Relaxed structures: I-42d CuAlS2(110) on Fd-3m La2Zr2O7(110)

2 cells of CuAlS2(110) on 1 of La2Zr2O7(110), with [1-10] along [1-10]; the film is strained by +3.2% and +2.2% in the plane and −2.2% along its normal. The learned potential PET-MAD placed the film on the substrate, for up to three pairs of terminations. DFT then relaxed up to 6 Å on each side of the interface, with the rest of the substrate held and the rest of the film rigid, and the same atoms of each slab alone.

The strained slab of I-42d CuAlS2(110) alone (20 Al, 20 Cu and 40 S atoms), relaxed in r2SCAN+rVV10:
80
Lattice="7.6252 0 0 0 10.7837 0 0 0 30.24" pbc="T T F"
S 7.602 0.604 6.618
S 3.789 5.995 6.618
S 3.845 0.571 6.935
S 0.032 5.963 6.935
Cu 1.822 1.537 7.414
Cu 5.635 6.929 7.414
Al 5.826 1.462 7.506
Al 2.013 6.854 7.506
Cu 3.679 4.849 8.572
Cu 7.491 10.241 8.572
S 5.644 3.369 8.677
Al 7.566 4.597 8.709
S 1.831 8.761 8.677
Al 3.754 9.989 8.709
S 1.862 3.343 8.765
S 5.675 8.735 8.765
S 3.755 0.579 10.549
Al 1.903 1.926 10.545
Cu 5.678 1.905 10.475
S 7.567 5.971 10.549
Cu 1.865 7.296 10.475
Al 5.715 7.318 10.545
S 0.019 0.617 10.589
S 3.831 6.009 10.589
S 1.92 3.29 12.356
S 5.668 3.275 12.402
Al 3.798 4.596 12.379
Cu 7.603 4.583 12.386
S 1.856 8.667 12.402
S 5.732 8.682 12.356
Cu 3.79 9.975 12.386
Al 7.611 9.988 12.379
S 3.826 0.593 14.232
S 7.575 0.58 14.187
Cu 1.883 1.889 14.197
Al 5.704 1.9 14.21
S 0.013 5.985 14.232
S 3.763 5.972 14.187
Al 1.891 7.292 14.21
Cu 5.696 7.28 14.197
S 5.732 3.29 16.006
Cu 3.79 4.583 16.036
Al 7.611 4.596 16.029
S 1.92 8.682 16.006
Al 3.798 9.988 16.029
Cu 7.603 9.975 16.036
S 1.856 3.275 16.052
S 5.668 8.667 16.052
S 3.763 0.58 17.836
Cu 5.696 1.889 17.846
S 7.575 5.972 17.836
Cu 1.883 7.28 17.846
S 0.013 0.593 17.881
Al 1.891 1.9 17.859
S 3.826 5.985 17.881
Al 5.704 7.292 17.859
S 1.923 3.323 19.64
S 5.736 8.715 19.64
S 5.669 3.279 19.678
Al 3.816 4.623 19.694
S 1.857 8.67 19.678
Al 0.004 10.015 19.694
Cu 7.593 4.584 19.786
Cu 3.781 9.976 19.786
S 7.585 0.654 21.466
Al 5.654 1.89 21.511
S 3.772 6.046 21.466
Al 1.841 7.281 21.511
S 3.726 0.681 21.553
S 7.538 6.073 21.553
Cu 1.752 2.203 21.653
Cu 5.565 7.595 21.653
Al 0.108 4.154 22.692
Al 3.921 9.546 22.692
Cu 3.729 4.221 22.785
Cu 7.542 9.613 22.785
S 5.758 3.27 23.273
S 1.945 8.662 23.273
S 1.874 3.325 23.613
S 5.686 8.717 23.613
